Relaxed structures from a DFT study of an adlayer of acac on Al/Rh-terminated RhAl(110)

They can include metastable forms and reference structures, such as a clean host or a free molecule. Learned potentials proposed many of the starting structures, and made any amorphous part.

A slab (Al56C30H42O12Rh56), relaxed in rev-vdW-DF2 with the first 56 atoms held:
196
Lattice="14.6469 0 0 -4.8823 12.0831 0 0 0 27.5" pbc="T T F"
Al 3.662 0 6
Al 10.985 0 6
Rh 1.221 0.863 6
Rh 8.544 0.863 6
Al 6.103 1.726 6
Al 13.426 1.726 6
Rh 3.662 2.589 6
Rh 10.985 2.589 6
Al 1.221 3.452 6
Al 8.544 3.452 6
Rh -1.221 4.315 6
Rh 6.103 4.315 6
Al 3.662 5.178 6
Al 10.985 5.178 6
Rh 1.221 6.042 6
Rh 8.544 6.042 6
Al -1.221 6.905 6
Al 6.103 6.905 6
Rh 3.662 7.768 6
Rh 10.985 7.768 6
Al 1.221 8.631 6
Al 8.544 8.631 6
Rh -1.221 9.494 6
Rh 6.103 9.494 6
Al -3.662 10.357 6
Al 3.662 10.357 6
Rh 1.221 11.22 6
Rh 8.544 11.22 6
Al 0 0 8.114
Al 7.323 0 8.114
Rh 4.882 0.863 8.114
Rh 12.206 0.863 8.114
Al 2.441 1.726 8.114
Al 9.765 1.726 8.114
Rh 0 2.589 8.114
Rh 7.323 2.589 8.114
Al 4.882 3.452 8.114
Al 12.206 3.452 8.114
Rh 2.441 4.315 8.114
Rh 9.765 4.315 8.114
Al 0 5.178 8.114
Al 7.323 5.178 8.114
Rh -2.441 6.042 8.114
Rh 4.882 6.042 8.114
Al 2.441 6.905 8.114
Al 9.765 6.905 8.114
Rh 0 7.768 8.114
Rh 7.323 7.768 8.114
Al -2.441 8.631 8.114
Al 4.882 8.631 8.114
Rh 2.441 9.494 8.114
Rh 9.765 9.494 8.114
Al 0 10.357 8.114
Al 7.323 10.357 8.114
Rh -2.441 11.22 8.114
Rh 4.882 11.22 8.114
Al 3.667 0.007 10.211
Al 10.991 0.007 10.211
Rh 1.229 0.846 10.186
Rh 8.552 0.846 10.186
Al 6.105 1.732 10.216
Al 13.429 1.732 10.216
Rh 3.665 2.598 10.174
Rh 10.989 2.598 10.174
Al 1.216 3.45 10.202
Al 8.54 3.45 10.202
Rh -1.222 4.319 10.203
Rh 6.101 4.319 10.203
Al 3.666 5.171 10.204
Al 10.989 5.171 10.204
Rh 1.211 6.033 10.169
Rh 8.534 6.033 10.169
Al -1.24 6.897 10.216
Al 6.084 6.897 10.216
Rh 3.671 7.78 10.186
Rh 10.995 7.78 10.186
Al 1.209 8.631 10.196
Al 8.532 8.632 10.196
Rh -1.233 9.509 10.22
Rh 6.09 9.509 10.22
Al -3.649 10.358 10.243
Al 3.675 10.358 10.243
Rh 1.238 11.22 10.227
Rh 8.561 11.22 10.227
Rh 4.891 0.897 12.196
Rh 12.214 0.897 12.196
Rh -0.004 2.611 12.184
Rh 7.32 2.611 12.184
Rh 2.439 4.308 12.195
Rh 9.763 4.308 12.195
Rh 4.858 5.994 12.203
Rh 12.181 5.994 12.203
Rh -0.05 7.738 12.171
Rh 7.273 7.739 12.171
Rh 2.493 9.405 12.191
Rh 9.816 9.405 12.191
Rh -2.501 11.333 12.242
Rh 4.822 11.333 12.242
Al 2.435 1.765 12.344
Al 9.758 1.765 12.344
Al 2.424 6.859 12.273
Al 9.748 6.859 12.273
Al 0.002 10.359 12.325
Al 7.326 10.359 12.325
Al 0.009 5.171 12.561
Al 7.332 5.171 12.561
Al 0.001 0.084 12.669
Al 7.324 0.084 12.669
Al 4.871 3.45 12.729
Al 12.195 3.45 12.729
Al -2.502 8.502 12.916
Al 4.822 8.502 12.917
O -2.116 10.09 14.023
O 5.207 10.09 14.023
O 0.888 10.151 13.962
O 8.212 10.151 13.962
O -0.235 5.073 14.408
O 7.089 5.073 14.407
O 0.052 0.207 14.57
O 7.375 0.207 14.57
O 4.744 3.373 14.625
O 12.068 3.373 14.625
O -2.784 7.652 14.639
O 4.539 7.653 14.64
H 0.247 7.785 14.697
H 7.571 7.785 14.697
H 2.17 4.067 15.098
H 9.493 4.067 15.098
H 1.974 7.593 15.096
H 9.298 7.594 15.096
C 1.317 9.621 15.07
C 8.641 9.621 15.071
H -0.474 11.91 15.141
H 6.85 11.911 15.14
H 2.721 0.303 15.248
H 10.044 0.304 15.248
C 1.064 8.168 15.338
C 8.388 8.168 15.339
C -1.846 10.289 15.28
C 5.478 10.29 15.28
C 0.118 4.432 15.465
C 7.442 4.432 15.465
C -1.427 11.668 15.648
C 5.897 11.669 15.647
C 2.448 11.73 15.726
C 9.771 11.731 15.726
C 5.241 3.276 15.799
C 12.564 3.276 15.799
C -2.417 7.967 15.837
C 4.907 7.968 15.837
C 1.548 4.537 15.889
C 8.871 4.538 15.889
H 1.865 5.589 15.932
H 9.188 5.589 15.931
C 1.999 10.421 15.985
C 9.323 10.422 15.985
C -0.789 3.664 16.2
C 6.534 3.664 16.199
C -1.942 9.238 16.196
C 5.382 9.239 16.197
H 3.457 2.233 16.401
H 10.78 2.233 16.402
H 0.819 7.996 16.398
H 8.144 7.996 16.399
H 1.054 1.342 16.545
H 8.377 1.342 16.546
H -1.924 6.022 16.56
H 5.404 6.025 16.563
H -1.312 11.789 16.732
H 6.013 11.791 16.731
C 0.487 0.472 16.896
C 7.811 0.471 16.896
C 4.345 2.676 16.86
C 11.669 2.678 16.861
H 1.737 4.047 16.853
H 9.061 4.048 16.853
H 3.741 6.52 16.893
H 11.062 6.522 16.894
C -2.544 6.881 16.864
C 4.781 6.882 16.864
H 2.22 9.999 16.967
H 9.543 10 16.967
H -0.471 3.334 17.189
H 6.853 3.333 17.189
H -1.67 9.425 17.235
H 5.654 9.426 17.235
H 4.882 1.911 17.441
H 12.205 1.913 17.443
H 6.945 0.835 17.474
H 14.268 0.837 17.473
H 4.03 3.458 17.57
H 11.352 3.461 17.569
H 3.543 11.949 17.579
H -3.781 11.95 17.58
H -2.245 7.215 17.866
H 5.077 7.218 17.867

A slab (Al56C30H42O12Rh56), relaxed in rev-vdW-DF2 with the first 56 atoms held:
196
Lattice="14.6469 0 0 -4.8823 12.0831 0 0 0 27.5" pbc="T T F"
Al 3.662 0 6
Al 10.985 0 6
Rh 1.221 0.863 6
Rh 8.544 0.863 6
Al 6.103 1.726 6
Al 13.426 1.726 6
Rh 3.662 2.589 6
Rh 10.985 2.589 6
Al 1.221 3.452 6
Al 8.544 3.452 6
Rh -1.221 4.315 6
Rh 6.103 4.315 6
Al 3.662 5.178 6
Al 10.985 5.178 6
Rh 1.221 6.042 6
Rh 8.544 6.042 6
Al -1.221 6.905 6
Al 6.103 6.905 6
Rh 3.662 7.768 6
Rh 10.985 7.768 6
Al 1.221 8.631 6
Al 8.544 8.631 6
Rh -1.221 9.494 6
Rh 6.103 9.494 6
Al -3.662 10.357 6
Al 3.662 10.357 6
Rh 1.221 11.22 6
Rh 8.544 11.22 6
Al 0 0 8.114
Al 7.323 0 8.114
Rh 4.882 0.863 8.114
Rh 12.206 0.863 8.114
Al 2.441 1.726 8.114
Al 9.765 1.726 8.114
Rh 0 2.589 8.114
Rh 7.323 2.589 8.114
Al 4.882 3.452 8.114
Al 12.206 3.452 8.114
Rh 2.441 4.315 8.114
Rh 9.765 4.315 8.114
Al 0 5.178 8.114
Al 7.323 5.178 8.114
Rh -2.441 6.042 8.114
Rh 4.882 6.042 8.114
Al 2.441 6.905 8.114
Al 9.765 6.905 8.114
Rh 0 7.768 8.114
Rh 7.323 7.768 8.114
Al -2.441 8.631 8.114
Al 4.882 8.631 8.114
Rh 2.441 9.494 8.114
Rh 9.765 9.494 8.114
Al 0 10.357 8.114
Al 7.323 10.357 8.114
Rh -2.441 11.22 8.114
Rh 4.882 11.22 8.114
Rh 10.979 7.772 10.144
Al 3.673 0.003 10.205
Rh 1.237 0.848 10.159
Rh 8.563 0.853 10.234
Al 6.119 1.738 10.206
Al 13.428 1.698 10.186
Rh 3.664 2.604 10.241
Rh 10.979 2.599 10.203
Al 8.57 3.449 10.229
Al 1.232 3.45 10.182
Rh -1.22 4.315 10.193
Rh 6.089 4.314 10.185
Al 10.986 5.186 10.228
Rh 1.22 6.038 10.202
Rh 8.579 6.019 10.206
Al -1.226 6.923 10.199
Al 6.099 6.903 10.192
Rh 3.663 7.741 10.233
Al 1.202 8.617 10.205
Al 8.549 8.633 10.21
Rh -1.219 9.507 10.224
Rh 6.1 9.496 10.2
Al 3.657 10.35 10.199
Al -3.659 10.351 10.209
Rh 1.223 11.221 10.185
Rh 8.542 11.21 10.195
Al 6.105 12.076 10.221
Al 3.651 5.172 10.255
Rh 0.097 2.453 12.112
Rh 12.237 0.817 12.18
Rh 4.925 0.866 12.187
Rh 7.385 2.593 12.194
Rh 2.317 4.371 12.227
Rh 4.954 5.966 12.222
Rh 12.094 6.226 12.199
Rh 7.327 7.747 12.164
Rh -0.067 7.767 12.192
Rh 2.401 9.473 12.151
Rh 9.761 9.51 12.186
Rh 4.915 11.117 12.207
Rh -2.448 11.266 12.19
Al 12.307 3.38 12.304
Rh 9.882 4.338 12.348
Al 7.383 5.15 12.279
Al -0.149 5.153 12.395
Al 4.875 8.611 12.417
Al 2.425 12.063 12.402
Al 2.509 1.703 12.485
Al 9.813 1.74 12.57
Al 4.936 3.451 12.584
Al 2.357 6.884 12.558
Al 7.336 10.326 12.641
Al -0.018 10.373 12.56
Al 9.776 12.048 12.65
Al 9.714 7.006 12.691
Al -2.487 8.687 12.692
O -1.322 4.24 13.706
O 2.559 2.847 14.037
O 4.661 7.603 14.014
O 3.417 12.055 13.997
C 12.33 5.293 14.066
C 11.04 4.581 14.266
O 10.434 1.575 14.356
O 5.33 3.201 14.426
O 1.924 7.23 14.378
O -0.278 10.204 14.415
O 14.634 0.006 14.504
C 9.778 5.189 14.522
O 9.592 6.532 14.466
O -2.779 8.848 14.528
O 7.375 10.245 14.503
H 11.154 3.582 14.697
H 4.805 0.658 14.946
H -0.924 6.605 15.088
H 3.499 9.486 15.086
C 2.499 3.36 15.234
H 7.787 4.644 15.153
H 1.068 4.928 15.242
H 6.107 5.478 15.212
C 4.737 7.063 15.2
H 6.894 7.06 15.183
H 1.947 10.299 15.23
C 3.673 11.58 15.182
H 0.347 3.327 15.289
C -1.831 6.019 15.296
H 8.994 3.383 15.433
C 8.826 4.466 15.441
C -0.779 10.818 15.438
C 10.373 1.134 15.567
C 6.052 6.498 15.618
H -2.615 6.702 15.634
C 2.298 7.259 15.61
C 2.986 10.324 15.59
C 4.943 3.168 15.654
C 1.186 3.923 15.677
C -2.764 9.326 15.71
C 7.556 10.406 15.759
C 9.536 11.989 15.759
C 4.756 0.016 15.85
C 9.494 0.129 15.999
C 3.618 7.011 16.029
H 12.317 1.888 16.057
C 3.616 3.379 16.067
H -1.621 5.285 16.102
H 9.99 8.398 16.123
C -1.877 10.33 16.148
H 1.623 0.917 16.173
H 0.555 8.325 16.237
H 5.718 9.374 16.202
H 0.912 11.937 16.176
H 6.795 2.291 16.275
C 8.527 11.223 16.356
C 11.336 1.762 16.539
H 8.965 4.853 16.471
H 4.2 0.53 16.644
C 1.227 7.545 16.627
C 0.663 0.72 16.665
C 6.015 2.945 16.689
H 6.144 6.437 16.712
C 10.864 8.772 16.674
C 6.682 9.591 16.679
H 3.031 10.156 16.675
H 10.975 2.767 16.818
H 1.133 4.014 16.771
H 0.607 6.65 16.802
H 0.177 1.687 16.875
H 7.186 8.632 16.883
H 6.498 3.897 16.959
H 4.722 11.848 17.021
H 3.453 3.598 17.125
H 3.779 6.779 17.084
H -2.097 10.801 17.106
H 11.308 7.917 17.213
H 10.568 9.518 17.422
H 8.51 11.244 17.448
H 11.446 1.166 17.454
H 0.829 0.22 17.63
H 5.602 2.503 17.606
H 1.653 7.864 17.587
H 6.521 10.094 17.642

A slab (Al56C35H49O14Rh56), relaxed in rev-vdW-DF2 with the first 56 atoms held:
210
Lattice="14.6469 0 0 -4.8823 12.0831 0 0 0 27.5" pbc="T T F"
Al 3.662 0 6
Al 10.985 0 6
Rh 1.221 0.863 6
Rh 8.544 0.863 6
Al 6.103 1.726 6
Al 13.426 1.726 6
Rh 3.662 2.589 6
Rh 10.985 2.589 6
Al 1.221 3.452 6
Al 8.544 3.452 6
Rh -1.221 4.315 6
Rh 6.103 4.315 6
Al 3.662 5.178 6
Al 10.985 5.178 6
Rh 1.221 6.042 6
Rh 8.544 6.042 6
Al -1.221 6.905 6
Al 6.103 6.905 6
Rh 3.662 7.768 6
Rh 10.985 7.768 6
Al 1.221 8.631 6
Al 8.544 8.631 6
Rh -1.221 9.494 6
Rh 6.103 9.494 6
Al -3.662 10.357 6
Al 3.662 10.357 6
Rh 1.221 11.22 6
Rh 8.544 11.22 6
Al 0 0 8.114
Al 7.323 0 8.114
Rh 4.882 0.863 8.114
Rh 12.206 0.863 8.114
Al 2.441 1.726 8.114
Al 9.765 1.726 8.114
Rh 0 2.589 8.114
Rh 7.323 2.589 8.114
Al 4.882 3.452 8.114
Al 12.206 3.452 8.114
Rh 2.441 4.315 8.114
Rh 9.765 4.315 8.114
Al 0 5.178 8.114
Al 7.323 5.178 8.114
Rh -2.441 6.042 8.114
Rh 4.882 6.042 8.114
Al 2.441 6.905 8.114
Al 9.765 6.905 8.114
Rh 0 7.768 8.114
Rh 7.323 7.768 8.114
Al -2.441 8.631 8.114
Al 4.882 8.631 8.114
Rh 2.441 9.494 8.114
Rh 9.765 9.494 8.114
Al 0 10.357 8.114
Al 7.323 10.357 8.114
Rh -2.441 11.22 8.114
Rh 4.882 11.22 8.114
Al 3.689 0 10.202
Rh 1.222 0.873 10.195
Rh 8.538 0.86 10.225
Al 6.126 1.719 10.233
Al 13.425 1.731 10.194
Rh 3.647 2.594 10.189
Rh 10.982 2.592 10.199
Al 8.534 3.438 10.195
Al 1.208 3.461 10.199
Rh -1.233 4.332 10.193
Rh 6.118 4.31 10.163
Al 3.655 5.182 10.198
Al 10.985 5.194 10.193
Rh 1.213 6.027 10.178
Rh 8.524 6.056 10.191
Al -1.239 6.896 10.245
Al 6.089 6.91 10.212
Rh 3.676 7.77 10.162
Rh 10.989 7.766 10.217
Al 1.199 8.615 10.202
Al 8.531 8.639 10.198
Rh 6.093 9.51 10.185
Al -3.652 10.362 10.216
Al 3.675 10.352 10.228
Rh 1.234 11.201 10.244
Rh 8.564 11.222 10.219
Al 6.098 12.073 10.198
Rh -1.227 9.497 10.25
Rh 9.733 4.337 12.109
Rh 4.934 0.89 12.21
Rh 12.216 0.851 12.156
Rh -0.042 2.645 12.156
Rh 2.379 4.368 12.222
Rh 4.874 6.019 12.193
Rh 12.212 5.952 12.241
Rh -0.05 7.702 12.221
Rh 7.236 7.797 12.189
Rh 2.537 9.328 12.167
Rh 9.828 9.439 12.183
Rh 4.815 11.286 12.231
Rh -2.507 11.383 12.184
Rh 7.297 2.725 12.263
Al 4.915 3.488 12.253
Al 2.437 6.854 12.294
Al 7.313 10.327 12.326
Al 9.792 1.684 12.379
Al 2.486 1.788 12.419
Al 9.69 6.944 12.366
Al -0.005 10.343 12.391
Al 12.181 3.407 12.512
Al 0.004 0.061 12.606
Al 7.304 5.267 12.62
Al -0.038 5.158 12.777
Al -2.474 8.634 12.815
Al 2.446 12.071 12.782
Al 4.779 8.441 13.072
O 1.257 10.112 13.809
O -1.338 10.395 13.826
O 8.901 2.392 13.917
O 8.36 10.582 13.906
O 10.305 6.179 13.967
O 2.262 2.838 14.07
O 5.261 10.034 14.07
O 11.634 2.862 14.246
O 0.251 0.553 14.438
H -0.094 7.984 14.413
H 4.927 0.39 14.461
O 7.466 5.656 14.468
O 0.033 4.901 14.666
O -2.905 8.491 14.747
O 7.582 0.013 14.762
H 4.745 2.67 14.768
O 4.212 7.749 14.819
H 7.362 8.438 14.89
C 2.769 3.529 15.047
C 1.266 9.552 15.002
C -1.323 10.915 15.043
H 6.724 11.953 15.021
H 3.381 0.938 15.147
H 6.973 3.578 15.128
H 12.295 4.927 15.074
H 1.471 7.422 15.073
C 8.613 10.163 15.12
C 4.162 0.173 15.248
C 8.867 2.651 15.193
H 4.713 4.397 15.185
C 10.378 5.836 15.214
H 9.074 8.121 15.177
C 0.692 8.196 15.186
H 9.931 0.289 15.314
C 5.402 10.312 15.337
C 4.234 3.423 15.38
C 11.344 2.696 15.491
C 8.239 8.773 15.472
C 0.134 0.129 15.647
H 6.937 1.913 15.647
H -2.338 6.559 15.641
C 5.849 11.69 15.637
C 11.752 5.618 15.731
C 7.91 5.767 15.673
C 7.502 2.847 15.755
C 0.718 4.863 15.758
C 1.999 4.331 15.908
C -2.693 9.06 15.884
C 2.493 11.49 15.883
C 10.027 2.696 15.972
C 9.259 5.74 16.046
C 4.409 8.179 16.018
C 1.84 10.256 16.042
C 9.27 11.006 16.012
H 13.377 3.005 16.07
C -1.932 10.224 16.073
H 0.25 8.107 16.189
H 4.612 0.259 16.25
C 5.075 9.377 16.32
H 12.736 1.397 16.441
H 0.805 2.014 16.435
C 12.489 2.472 16.431
H 4.371 3.179 16.448
H 6.057 5.225 16.628
H 8.067 8.656 16.551
C 0.808 0.952 16.711
H 6.446 6.95 16.661
H 6.063 11.841 16.703
H 1.863 0.641 16.795
H 7.513 3.17 16.804
H 2.5 4.589 16.843
H 11.764 5.26 16.768
C 6.879 5.942 16.752
H -0.56 6.293 16.763
H 3.978 6.291 16.941
H 10.422 7.904 16.894
H 8.684 0.741 17.001
C 0.076 5.436 17.003
H 1.8 9.828 17.044
H 9.36 10.68 17.048
H 9.896 2.753 17.055
H 9.463 5.627 17.112
C 3.807 7.359 17.128
H 2.716 7.512 17.135
C -3.304 8.449 17.125
H -1.868 10.638 17.079
C 7.845 0.059 17.167
H 5.219 9.653 17.365
H 12.246 2.77 17.462
H -0.567 4.673 17.473
H 7.021 0.642 17.614
H -2.599 7.733 17.581
H 0.338 0.813 17.695
H 0.834 5.732 17.742
H 7.31 5.84 17.758
H -3.511 9.225 17.876
H 3.254 11.375 17.898
H 4.207 7.639 18.112

A slab (Al56C35H49O14Rh56), relaxed in rev-vdW-DF2 with the first 56 atoms held:
210
Lattice="14.6469 0 0 -4.8823 12.0831 0 0 0 27.5" pbc="T T F"
Al 3.662 0 6
Al 10.985 0 6
Rh 1.221 0.863 6
Rh 8.544 0.863 6
Al 6.103 1.726 6
Al 13.426 1.726 6
Rh 3.662 2.589 6
Rh 10.985 2.589 6
Al 1.221 3.452 6
Al 8.544 3.452 6
Rh -1.221 4.315 6
Rh 6.103 4.315 6
Al 3.662 5.178 6
Al 10.985 5.178 6
Rh 1.221 6.042 6
Rh 8.544 6.042 6
Al -1.221 6.905 6
Al 6.103 6.905 6
Rh 3.662 7.768 6
Rh 10.985 7.768 6
Al 1.221 8.631 6
Al 8.544 8.631 6
Rh -1.221 9.494 6
Rh 6.103 9.494 6
Al -3.662 10.357 6
Al 3.662 10.357 6
Rh 1.221 11.22 6
Rh 8.544 11.22 6
Al 0 0 8.114
Al 7.323 0 8.114
Rh 4.882 0.863 8.114
Rh 12.206 0.863 8.114
Al 2.441 1.726 8.114
Al 9.765 1.726 8.114
Rh 0 2.589 8.114
Rh 7.323 2.589 8.114
Al 4.882 3.452 8.114
Al 12.206 3.452 8.114
Rh 2.441 4.315 8.114
Rh 9.765 4.315 8.114
Al 0 5.178 8.114
Al 7.323 5.178 8.114
Rh -2.441 6.042 8.114
Rh 4.882 6.042 8.114
Al 2.441 6.905 8.114
Al 9.765 6.905 8.114
Rh 0 7.768 8.114
Rh 7.323 7.768 8.114
Al -2.441 8.631 8.114
Al 4.882 8.631 8.114
Rh 2.441 9.494 8.114
Rh 9.765 9.494 8.114
Al 0 10.357 8.114
Al 7.323 10.357 8.114
Rh -2.441 11.22 8.114
Rh 4.882 11.22 8.114
Al 10.977 -0.001 10.199
Rh 1.223 0.842 10.194
Rh 8.537 0.867 10.228
Al 6.113 1.726 10.208
Al 13.427 1.73 10.22
Rh 3.665 2.583 10.168
Rh 10.975 2.582 10.233
Al 8.537 3.45 10.224
Al 1.205 3.455 10.193
Rh -1.229 4.314 10.205
Rh 6.1 4.32 10.214
Al 3.662 5.177 10.192
Al 10.988 5.169 10.195
Rh 1.208 6.036 10.166
Rh 8.534 6.039 10.171
Al -1.212 6.903 10.213
Al 6.106 6.903 10.221
Rh 3.678 7.769 10.176
Rh 11.001 7.782 10.179
Al 1.218 8.632 10.191
Al 8.55 8.638 10.188
Rh 6.111 9.477 10.219
Al -3.637 10.372 10.243
Al 3.672 10.36 10.21
Rh 1.226 11.229 10.209
Rh 8.557 11.232 10.19
Al -1.236 12.069 10.235
Rh -1.229 9.498 10.254
Rh 12.198 0.847 12.201
Rh 4.878 0.876 12.205
Rh 0.019 2.625 12.182
Rh 7.312 2.619 12.209
Rh 2.405 4.317 12.168
Rh 9.736 4.355 12.192
Rh -2.434 6.068 12.166
Rh 4.847 6.1 12.18
Rh 0.088 7.658 12.194
Rh 7.409 7.678 12.183
Rh 2.471 9.452 12.163
Rh 9.773 9.502 12.175
Rh 4.887 11.206 12.177
Al 2.428 1.75 12.321
Al 4.838 3.445 12.343
Al 2.45 6.867 12.299
Al 9.79 6.903 12.275
Al 7.35 10.347 12.308
Rh -2.463 11.258 12.326
Al 12.209 3.448 12.436
Al 0.02 10.388 12.352
Al 0.011 0.045 12.598
Al 9.731 1.749 12.619
Al -2.448 8.606 12.622
Al 2.473 12.065 12.555
Al 4.88 8.621 12.746
Al 0.03 5.17 12.789
Al 7.341 5.19 12.751
O -0.331 9.232 13.812
O 6.789 9.303 13.834
O 5.091 4.295 13.969
O 12.307 3.915 14.223
H 11.995 0.525 14.275
O -0.043 0.18 14.444
O 2.614 11.89 14.392
H 5.419 1.464 14.474
O 9.701 1.917 14.493
H 6.96 2.412 14.457
O -2.822 8.33 14.469
O -2.161 11.191 14.536
H 5.677 11.516 14.549
O 7.447 5.483 14.627
O 4.468 8.164 14.557
O 0.172 5.19 14.673
H 10.23 5.722 14.798
H 9.283 8.907 14.831
C 11.226 0.18 15.025
H 2.037 8.202 15.006
C 0.029 8.905 15.035
H 1.908 9.957 14.995
C 6.314 1.744 15.084
H 2.62 4.446 15.062
C 7.179 9.119 15.093
H -0.795 2.62 15.184
H 9.878 4.031 15.204
C 4.75 4.415 15.22
C 11.954 4.61 15.249
H 8.771 10.553 15.192
H 3.303 2.848 15.338
C 7.1 0.525 15.409
C 0.437 0.911 15.41
C 10.381 1.334 15.44
C 1.454 9.043 15.416
C 8.57 9.498 15.439
C 10.515 4.886 15.469
C 3.408 3.908 15.623
C -2.304 8.341 15.644
C -2.166 11.92 15.561
C 4.989 8.165 15.727
C -0.366 5.287 15.838
C 6.922 5.472 15.796
C 1.707 0.77 15.939
C -0.937 8.496 15.934
H 6.87 11.781 15.858
C -0.492 1.93 15.987
H 6.017 2.312 15.971
C 6.298 8.608 16.015
H -0.101 11.445 16.006
C 5.638 4.978 16.118
C -1.726 5.116 16.128
H 13.23 1.458 16.351
H 10.321 5.195 16.502
H 3.486 6.844 16.5
H 10.56 7.537 16.544
H 1.57 9.053 16.508
H 8.769 9.329 16.504
O 4.099 10.594 16.508
C -1.006 11.781 16.525
H 1.292 6.398 16.641
H 8.469 6.742 16.575
C 7.357 0.226 16.734
H 3.24 4.014 16.703
H 1.928 1.383 16.814
C 10.372 1.683 16.785
H -0.032 2.494 16.808
C -3.25 8.196 16.803
C 7.755 5.992 16.931
C 4.145 7.646 16.855
H 4.086 0.646 17.041
O 8.478 3.11 16.986
C 0.57 5.637 16.965
H -0.624 8.339 16.966
H 6.632 8.543 17.047
H -3.662 9.192 17.04
H -2.07 5.451 17.107
H 1.141 4.736 17.245
H 5.338 5.03 17.163
H 3.537 8.484 17.221
C 3.411 11.343 17.224
H 8.293 5.12 17.342
H -1.249 11.031 17.297
H 11.075 1.127 17.408
H 6.918 0.906 17.463
C 9.473 2.554 17.483
H 7.132 6.409 17.733
H 4.761 7.285 17.688
H -2.74 7.82 17.699
H 0.031 5.984 17.855
C 3.576 11.25 18.739
C 9.775 2.799 18.96
H 4.647 11.184 18.981
H 10.26 3.785 19.058
H 3.102 10.32 19.095
H 8.007 0.011 19.279
H 10.444 2.048 19.4
H 8.833 2.84 19.526
